Relaxed surfaces of Mn2LiIn (F-43m)

Miller indices refer to the conventional cell with roughly a = 6.4 Å. A slab's termination, or an adsorbate's site, needn't be the most stable one. Unless it was free, the lattice is the bulk crystal's, which may come from another functional.

A (110) slab (5 In, 5 Li and 10 Mn atoms, net moment 0.4 μB), relaxed in r2SCAN:
20
Lattice="4.5244 0 0 0 6.3985 0 0 0 23.3888" pbc="T T F"
Li 0 3.176 6.916
Mn 0 0.09 7.116
In 2.262 4.912 7.244
Mn 2.262 1.48 7.367
Mn 0 4.761 9.328
In 0 1.614 9.43
Mn 2.262 3.188 9.384
Li 2.262 6.378 9.583
Mn 2.262 1.642 11.694
Li 0 3.225 11.694
In 2.262 4.738 11.694
Mn 0 6.383 11.694
Li 2.262 6.378 13.806
In 0 1.614 13.959
Mn 2.262 3.188 14.005
Mn 0 4.761 14.061
Mn 2.262 1.48 16.022
In 2.262 4.912 16.145
Mn 0 0.09 16.273
Li 0 3.176 16.473

A (111) slab (3 In, 3 Li and 6 Mn atoms, net moment 0.5 μB), relaxed in r2SCAN with the first 4 atoms held:
12
Lattice="4.5244 0 0 -2.2622 3.9183 0 0 0 24.499" pbc="T T F"
Mn 0 0 10.864
Mn 0 2.612 11.788
In 2.262 1.306 12.711
Li 0 0 13.635
Mn 2.262 1.306 7.407
Mn 0 0 8.053
In 0 2.612 8.947
Li 2.262 1.306 10.021
Mn 0 2.612 14.68
Mn 2.262 1.306 15.544
In 0 0 16.306
Li 0 2.612 17.448

A (331) slab (7 In, 7 Li and 14 Mn atoms, net moment 0.7 μB), relaxed in r2SCAN with the first 12 atoms held:
28
Lattice="4.5244 0 0 2.2622 9.8607 0 0 0 24.2484" pbc="T T F"
Mn 2.262 8.823 10.106
Mn 4.524 7.266 10.473
In 2.262 5.709 10.84
Li 4.524 4.152 11.207
Mn 2.262 2.595 11.574
Mn 4.524 1.038 11.941
In 4.524 9.342 12.308
Li 2.262 7.785 12.675
Mn 4.524 6.228 13.042
Mn 2.262 4.671 13.409
In 4.524 3.114 13.776
Li 2.262 1.557 14.143
Mn 2.262 1.45 7.437
Mn 2.262 9.834 7.598
In 4.524 8.303 7.914
Li 2.262 6.668 7.959
Mn 4.524 5.213 8.796
Mn 2.262 3.735 8.929
In 4.524 2.193 9.249
Li 2.262 0.524 9.86
Mn 4.524 0.004 14.631
Mn 4.524 8.311 14.963
In 2.262 6.705 15.223
Mn 2.262 3.563 15.834
Li 4.524 5.255 15.904
Mn 4.524 2.216 16.396
In 2.262 0.677 16.655
Li 2.262 8.781 17.208

A (100) slab (4 In, 4 Li and 8 Mn atoms, net moment 0.1 μB), relaxed in r2SCAN with the first 8 atoms held:
16
Lattice="4.5244 0 0 0 4.5244 0 0 0 25.5374" pbc="T T F"
In 2.262 0 10.369
Mn 0 2.262 10.369
Li 0 0 11.969
Mn 2.262 2.262 11.969
Mn 2.262 0 13.568
In 0 2.262 13.568
Mn 0 0 15.168
Li 2.262 2.262 15.168
In 0 2.262 7.095
Mn 2.262 0 7.182
Mn 0 0 8.749
Li 2.262 2.262 8.784
Mn 0 2.262 16.743
In 2.262 0 16.781
Mn 2.262 2.262 18.328
Li 0 0 18.57
